Relaxed structures: BiW on amorphous ZrO2

The learned potential PET-MAD made the oxide and the electrode by melting and quenching. DFT then relaxed the atoms toward forces of 0.1 eV/Å.

A periodic stack of oxide and electrode (Bi24O84W23Zr42), relaxed in r2SCAN:
173
Lattice="10.5 0 0 0 10.5 0 0 0 27.6777" pbc="T T T"
Zr 6.851 8.172 0.155
Zr 8.132 1.531 0.42
Zr 4.243 10.224 0.444
Zr 3.871 3.106 0.648
O 0.474 5.024 0.707
O 7.34 10.162 0.872
O 7.497 3.494 0.963
O 6.056 6.37 1.126
O 2.001 2.371 1.25
Zr 10.032 6.632 1.151
O 9.886 2.482 1.372
O 5.102 8.673 1.406
O 2.432 9.977 1.377
O 4.816 1.337 1.773
O 2.52 7.254 1.805
O 8.266 7.95 1.75
O 0.021 10.341 1.923
O 4.157 4.565 2.014
Zr 4.395 6.954 2.317
O 8.893 5.412 2.475
O 7.914 1.373 2.595
Zr 8.588 9.733 2.559
Zr 0.953 1.675 2.8
Zr 8.401 3.439 2.854
Zr 1.75 8.72 3.013
O 10.493 7.539 3.073
Zr 5.927 1.051 3.569
O 6.841 9.766 3.733
O 6.34 3.146 3.769
O 3.676 8.427 3.762
O 2.592 2.713 3.94
O 10.18 2.88 3.887
Zr 4.099 4.177 4.003
O 1.575 0.131 4.059
O 5.287 6.04 4.073
Zr 9.098 6.434 4.22
O 2.675 5.526 4.37
O 9.39 9.897 4.478
O 4.357 0.477 4.813
O 8.328 4.439 4.757
O 7.745 7.495 5.242
O 1.517 8.306 5.378
O 10.451 5.77 5.462
O 6.951 1.203 5.554
Zr 2.963 1.754 5.729
O 4.576 3.115 5.696
Zr 3.743 9.128 5.673
Zr 7.638 9.765 5.732
Zr 5.859 6.761 5.846
Zr 6.913 3.332 5.883
Zr 10.239 3.579 5.861
Zr 0.432 10.165 5.926
O 0.767 1.74 6.048
Zr 1.944 6.234 5.985
O 3.826 7.083 6.35
O 5.749 8.866 6.268
O 2.554 10.413 6.648
O 6.321 5.087 6.715
O 1.514 4.36 6.775
O 8.663 3.079 6.887
O 9.216 9.831 6.949
Bi 2.453 3.184 8.576
Bi 0.745 0.255 9.299
Bi 4.632 5.098 9.399
Bi 0.49 7.636 9.391
Bi 3.598 8.105 9.648
Bi 7.226 8.584 10.049
Bi 8.339 0.904 10.223
Bi 3.84 1.002 10.947
W 9.848 9.181 11.482
Bi 2.928 4.993 11.922
Bi 10.447 3.273 11.964
W 4.891 8.95 12.101
W 1.005 0.66 12.178
W 1.673 8.114 12.203
Bi 6.475 3.023 12.354
Bi 6.356 6.388 12.367
W 7.704 9.132 13.023
W 8.463 1.004 13.412
Bi 9.802 6.86 13.366
W 5.541 0.473 13.524
W 3.45 2.401 13.549
W 3.699 7.24 13.629
W 2.886 10.001 13.581
W 10.486 9.68 14.028
W 4.872 4.86 14.261
W 1.018 1.848 14.45
Bi 9.058 3.532 14.789
W 6.104 8.045 14.756
W 5.871 2.635 15.166
W 1.603 7.807 15.217
Bi 2.092 4.676 15.274
W 8.66 8.704 15.716
W 6.548 0.094 15.865
W 9.135 0.744 15.916
W 3.577 1.338 15.854
W 4.021 9.289 15.891
W 4.082 6.614 16.094
Bi 6.919 5.511 16.241
W 1.446 10.187 16.233
Bi 10.17 6.774 17.324
Bi 0.961 2.309 17.437
Bi 4.306 3.706 17.506
Bi 7.411 2.284 17.74
Bi 6.317 8.199 17.825
Bi 2.558 8.015 18.15
Bi 9.843 9.682 18.325
Bi 4.81 0.424 18.376
O 1.023 3.257 20.722
O 2.444 6.17 20.756
O 5.395 3.438 21.175
O 3.931 9.093 21.206
O 8.512 1.971 21.261
O 9.859 6.217 21.255
O 7.844 8.482 21.337
Zr 0.92 5.084 21.516
O 10.234 10.46 21.67
Zr 8.029 10.343 21.792
O 6.189 0.627 21.864
Zr 10.422 2.1 21.898
Zr 3.527 7.292 21.954
O 3.303 1.759 22.208
Zr 7.041 3.186 22.176
Zr 4.343 0.07 22.492
Zr 3.916 3.651 22.549
Zr 8.517 6.945 22.509
O 4.744 5.841 22.633
O 10.077 3.843 22.835
O 7.523 5.065 22.763
O 2.21 4.839 23.127
O 2.028 7.966 23.139
Zr 0.652 9.638 23.287
O 9.786 8.207 23.504
O 5.593 3.54 23.701
O 0.156 1.257 23.831
O 6.887 7.548 23.794
O 4.618 8.712 23.804
O 7.988 10.271 23.829
O 2.551 10.27 23.93
O 7.96 2.415 24.019
Zr 5.962 5.891 24.374
O 5.095 0.74 24.451
O 9.143 6.104 24.514
O 3.353 3.106 24.663
Zr 9.106 4.103 24.665
Zr 6.372 9.325 24.844
Zr 2.966 8.207 25.042
O 3.901 6.361 25.097
Zr 9.148 0.872 25.235
Zr 2.303 5.017 25.24
Zr 2.864 1.252 25.286
O 0.172 9.618 25.341
Zr 5.862 2.474 25.452
O 7.159 4.421 25.492
O 1.394 6.945 25.508
O 0.468 4.287 25.553
Zr 9.755 7.66 25.65
O 8.013 8.742 26.073
O 7.167 1.194 26.264
O 6.199 6.717 26.269
O 9.269 2.726 26.358
O 1.329 1.426 26.514
O 2.781 9.654 26.536
O 5.438 9.315 26.623
O 4.222 1.478 26.846
O 5.331 3.763 27.023
O 2.602 4.03 27.033
O 9.524 0.368 27.2
O 8.65 6.347 27.303
Zr 0.592 3.289 27.461
Zr 6.904 5.112 27.47
Zr 0.865 10.06 27.547
O 0.143 8.175 27.588

A periodic stack of oxide and electrode (Bi24O84W23Zr42), relaxed in r2SCAN:
173
Lattice="10.5 0 0 0 10.5 0 0 0 26.8528" pbc="T T T"
O 8.612 4.265 0.014
Zr 6.174 6.121 0.017
Zr 7.894 9.243 0.044
O 3.654 3.057 0.079
Zr 1.432 5.426 0.114
O 4.37 10.128 0.062
Zr 7.577 2.423 0.247
Zr 3.355 8.433 0.189
O 0.296 0.797 0.443
Zr 1.765 2.188 0.73
O 5.701 1.621 0.835
O 4.453 6.642 0.825
O 8.153 0.574 0.923
O 6.3 4.24 1.078
O 1.994 7.13 1.277
O 6.317 8.922 1.339
O 7.678 6.552 1.436
O 1.6 4.011 1.623
O 10.31 5.912 1.655
Zr 4.662 3.387 1.83
O 9.082 8.91 1.836
O 3.228 1.2 1.901
Zr 5.13 0.043 2.141
Zr 8.653 4.84 2.126
Zr 9.71 0.526 2.212
O 8.476 2.673 2.262
O 3.71 8.946 2.332
Zr 0.28 7.684 2.531
O 0.814 1.838 2.789
O 0.795 9.704 2.821
Zr 7.308 8.042 2.94
O 3.586 4.79 2.964
Zr 3.718 6.872 2.986
O 5.759 6.711 3.211
O 5.291 2.156 3.264
O 6.636 10.027 3.483
Zr 2.243 0.467 3.554
Zr 1.508 3.869 3.75
O 9.957 4.107 3.769
O 7.371 4.587 3.927
O 1.733 7.188 3.918
O 9.212 7.263 3.877
O 9.074 0.721 4.195
O 2.733 2.404 4.395
O 4.072 0.051 4.495
Zr 8.396 2.819 4.455
O 6.996 8.029 5.011
Zr 6.069 5.853 5.112
O 4.061 6.846 5.088
Zr 4.695 2.414 5.226
O 1.502 0.073 5.507
O 6.74 1.709 5.459
O 1.811 4.83 5.466
Zr 6.887 10.132 5.485
O 5.103 4.232 5.728
Zr 2.08 6.703 5.883
Zr 8.866 7.395 5.91
Zr 10.13 0.546 5.978
O 9.623 2.411 6.029
O 8.745 9.54 6.294
O 7.615 5.976 6.417
Zr 3.57 10.084 6.427
O 0.217 7.154 6.48
O 5.472 9.662 6.742
O 3.824 1.493 6.877
O 2.6 8.453 7.205
Bi 3.918 5.954 8.842
Bi 0.28 0.308 9.021
Bi 3.726 2.12 9.231
W 2.333 8.427 9.224
Bi 7.438 0.789 9.319
Bi 1.029 4.026 9.455
Bi 6.846 8.285 9.481
Bi 9.261 6.552 10.759
W 4.269 8.171 10.8
W 1.701 6.503 10.897
W 3.071 10.356 10.876
W 0.51 8.903 11.167
W 1.091 1.783 11.33
Bi 8.807 3.281 11.421
W 9.312 0.344 11.607
Bi 3.934 5.144 11.824
W 6.48 10.022 11.773
Bi 5.312 2.108 11.885
W 0.902 4.495 12.466
W 8.474 8.665 12.669
W 2.748 8.06 12.967
W 1.337 10.245 13.235
W 0.169 7.2 13.306
Bi 5.835 7.402 13.28
W 4.249 10.183 13.312
W 7.609 1.336 13.476
W 10.291 2.025 13.624
Bi 2.559 2.544 13.918
W 9.578 10.155 14.566
Bi 9.472 4.558 14.741
W 5.182 1.752 14.79
W 6.59 9.811 14.771
Bi 6.199 4.452 15.007
Bi 2.345 5.746 15.03
W 4.056 8.44 15.362
W 1.13 8.476 15.431
W 2.793 0.072 15.554
Bi 8.69 7.59 15.584
Bi 7.815 1.554 16.438
W 5.052 0.403 16.872
Bi 0.658 4.147 17.261
Bi 4.76 3.228 17.399
Bi 10.464 10.434 17.368
Bi 6.173 8.283 17.489
Bi 2.966 8.395 18.042
Bi 0.06 7.208 18.098
Bi 2.667 1.008 18.463
Zr 6.079 1.07 19.795
O 7.273 2.661 19.901
O 7.64 10.409 19.97
O 4.857 6.336 20.149
O 2.425 4.492 20.389
O 4.601 2.401 20.736
Zr 4.303 4.512 20.806
O 10.37 2.853 21.046
O 0.938 6.765 20.953
O 7.262 7.872 20.984
O 0.017 9.859 20.995
O 5.044 10.178 21.041
Zr 5.171 8.043 21.12
O 9.088 5.078 21.258
Zr 0.708 4.809 21.408
Zr 8.288 3.125 21.489
Zr 8.545 9.566 21.5
O 6.546 4.66 21.943
O 2.375 10.437 21.911
Zr 1.349 8.468 21.964
Zr 0.625 1.162 22.064
O 3.378 7.867 22.129
Zr 7.831 6.35 22.246
Zr 4.003 1.118 22.331
O 8.921 1.112 22.308
O 2.311 2.431 22.375
O 9.398 7.793 22.477
O 6.309 1.942 22.667
O 4.023 4.878 22.793
O 5.768 7.373 23.007
O 7.374 9.726 23.211
O 0.62 4.397 23.426
O 8.135 3.438 23.608
O 0.445 9.542 23.597
Zr 5.812 3.824 23.734
O 1.473 7.165 23.659
Zr 3.451 6.572 23.853
Zr 7.65 1.216 24.026
O 0.551 1.688 24.021
O 4.606 0.051 24.07
O 4.11 2.611 24.108
O 8.653 6 24.107
Zr 2.097 3.172 24.331
Zr 10.103 7.555 24.427
Zr 5.858 8.937 24.415
Zr 9.511 4.191 24.997
O 5.769 5.248 25.109
O 4.196 7.853 25.207
O 6.334 2.486 25.332
O 2.66 5.273 25.277
Zr 0.67 0.04 25.369
O 8.873 1.976 25.546
O 6.817 10.447 25.58
O 2.394 1.312 25.689
O 9.534 9.075 25.701
Zr 4.581 1.362 25.847
O 10.476 6.047 25.79
O 6.916 7.778 25.785
O 0.82 3.518 26.055
O 1.755 9.016 26.072

A periodic stack of oxide and electrode (Bi24O84W23Zr42), relaxed in r2SCAN:
173
Lattice="10.5 0 0 0 10.5 0 0 0 27.713" pbc="T T T"
O 5.204 2.162 0.051
Zr 9.579 8.602 0.302
Zr 7.662 5.327 0.393
Zr 4.28 6.98 0.451
O 5.512 8.636 0.513
O 3.274 0.106 0.555
Zr 0.08 3.711 0.611
O 9.191 1.963 0.7
O 1.828 2.364 0.865
O 2.577 7.873 1.032
Zr 7.098 1.978 1.076
O 8.082 7.356 1.125
O 0.664 10.066 1.111
O 1.479 4.933 1.151
O 5.846 5.947 1.259
O 6.025 0.39 1.701
O 0.064 7.452 1.662
O 6.985 3.888 1.84
O 8.612 9.771 1.763
O 3.931 3.653 1.898
O 9.208 4.954 1.864
Zr 6.694 9.004 2.219
Zr 2.613 9.53 2.234
Zr 9.972 0.776 2.501
Zr 1.723 6.386 2.506
O 0.014 2.843 2.729
O 3.87 6.492 2.667
Zr 5.218 4.827 2.881
O 8.059 1.694 3.05
Zr 2.307 2.688 3.003
Zr 9.067 6.898 3.03
O 1.539 0.574 3.24
O 4.507 9.187 3.188
Zr 8.512 3.671 3.425
O 3.929 1.644 3.612
O 7.079 7.549 3.568
O 2.072 8.217 3.707
O 2.393 4.571 3.779
O 0.327 6.182 3.965
O 6.361 3.643 4.13
O 6.91 10.083 4.171
O 8.387 5.431 4.442
O 9.414 8.294 4.44
O 9.867 0.531 4.524
Zr 4.867 0.278 4.642
Zr 3.993 7.44 4.681
O 4.939 5.6 4.838
Zr 7.964 1.049 5.248
O 1.598 2.487 5.187
Zr 1.33 0.42 5.353
O 8.756 3.034 5.434
O 3.203 10.242 5.527
Zr 7.503 8.411 5.552
Zr 2.015 4.487 5.747
Zr 0.358 7.437 5.703
O 5.444 8.387 5.723
O 5.974 1.647 5.809
O 2.427 6.64 5.778
Zr 5.557 3.767 5.975
O 0.764 9.238 6.338
Zr 8.743 4.979 6.391
O 8.035 10.057 6.516
O 3.673 3.891 6.605
O 0.282 5.225 6.605
O 8.789 7.028 6.564
O 6.937 4.545 7.128
Bi 3.157 9.238 8.796
Bi 1.121 1.378 9.047
Bi 3.951 2.387 9.35
Bi 3.258 5.66 9.377
Bi 10.312 4.192 9.891
Bi 10.243 7.682 10.36
Bi 5.987 4.713 10.598
Bi 5.487 8.108 10.551
W 3.048 0.343 11.345
W 2.369 8.231 11.359
W 1.533 5.742 11.647
W 1.372 2.278 11.832
Bi 9.839 0.063 11.869
W 3.726 3.369 12.299
Bi 5.668 1.139 12.4
W 4.075 6.137 12.377
Bi 9.476 4.364 12.845
Bi 7.771 8.27 12.957
W 4.378 9.109 13.023
W 0.22 7.41 13.417
W 1.732 9.862 13.566
W 1.751 4.411 13.793
Bi 6.257 4.628 13.796
W 3.076 1.651 14.147
W 0.304 1.917 14.165
W 2.592 7.148 14.152
W 9.829 9.763 14.723
W 5.255 7.239 14.814
W 6.118 9.72 14.773
Bi 8.044 1.525 15.071
W 3.816 4.531 15.259
W 3.637 9.573 15.588
Bi 8.886 6.888 15.759
W 1.692 3.104 16.129
W 1.182 8.367 16.087
W 1.211 5.723 16.246
W 1.464 0.436 16.325
Bi 4.482 1.87 16.686
W 3.419 7.031 16.717
Bi 9.461 3.664 17.078
Bi 5.918 5.434 17.166
Bi 5.879 8.714 17.475
Bi 9.366 9.963 17.58
Bi 2.911 4.694 18.326
Bi 10.279 6.916 18.473
Bi 2.689 9.243 18.49
Bi 0.797 1.817 18.71
O 3.781 2.065 21.031
O 2.719 7.329 21.047
O 5.04 9.165 20.968
O 1.445 4.26 21.122
O 0.67 9.496 21.146
O 8.607 5.042 21.212
O 4.791 5.31 21.487
O 6.601 7.242 21.539
Zr 3.337 3.895 21.585
Zr 4.154 0.259 21.744
O 8.387 10.411 21.871
O 9.383 2.343 21.991
Zr 4.441 7.26 21.99
Zr 10.21 4.316 22.076
Zr 6.861 9.143 22.196
Zr 7.033 5.4 22.323
Zr 1.286 7.905 22.296
Zr 10.441 0.369 22.373
O 5.932 0.572 22.621
O 6.56 3.489 22.754
Zr 7.661 1.778 22.908
O 2.944 9.717 22.896
O 0.185 6.301 22.97
O 1.347 1.616 23.174
O 5.284 8.491 23.525
O 3.078 3.977 23.556
O 0.326 9.208 23.624
O 2.929 7.175 23.697
O 7.803 8.387 23.869
O 10.337 3.824 24.062
O 8.193 5.386 24.104
O 5.563 5.926 24.054
O 9.075 0.649 24.275
Zr 1.591 2.929 24.63
Zr 3.492 8.979 24.741
O 7.494 2.431 24.806
Zr 9.356 9.154 24.987
Zr 3.626 5.546 25.101
Zr 10.2 5.688 25.112
Zr 6.653 4.266 25.176
Zr 6.383 7.821 25.349
O 1.636 5.018 25.443
O 4.755 3.901 25.659
O 5.185 9.729 25.672
O 2.149 9.848 25.861
O 4.267 7.386 25.991
O 10.259 7.581 25.98
O 2.764 2.07 26.121
Zr 8.764 1.655 26.2
O 0.26 2.394 26.386
O 6.768 6.048 26.399
O 7.9 8.612 26.435
O 9.937 10.326 26.633
O 7.503 3.513 27.029
O 9.606 5.01 26.953
O 7.224 0.741 27.091
Zr 1.456 0.661 27.163
O 3.583 5.325 27.246
Zr 5.168 0.097 27.484
Zr 3.626 3.302 27.57
